Relaxed crystal structures

LaNiO3 (Pnma), relaxed in r2SCAN+U:
{"group": "Pnma", "cell": {"a": 5.404, "b": 7.67, "c": 5.496}, "sites": [["La", "4c", 0.0086, 0.25, 0.4968], ["Ni", "4a", 0, 0, 0], ["O", "4c", 0.498, 0.25, 0.5626], ["O", "8d", 0.2402, 0.5339, 0.7404]]}

La4Ni3O10 (I4/mmm), relaxed in r2SCAN+U:
{"group": "I4/mmm", "cell": {"a": 3.845, "c": 27.942}, "sites": [["La", "4e", 0, 0, 0.433], ["La", "4e", 0, 0, 0.3017], ["Ni", "2a", 0, 0, 0], ["Ni", "4e", 0, 0, 0.1397], ["O", "4c", 0, 0.5, 0], ["O", "4e", 0, 0, 0.0682], ["O", "8g", 0, 0.5, 0.1392], ["O", "4e", 0, 0, 0.2165]]}
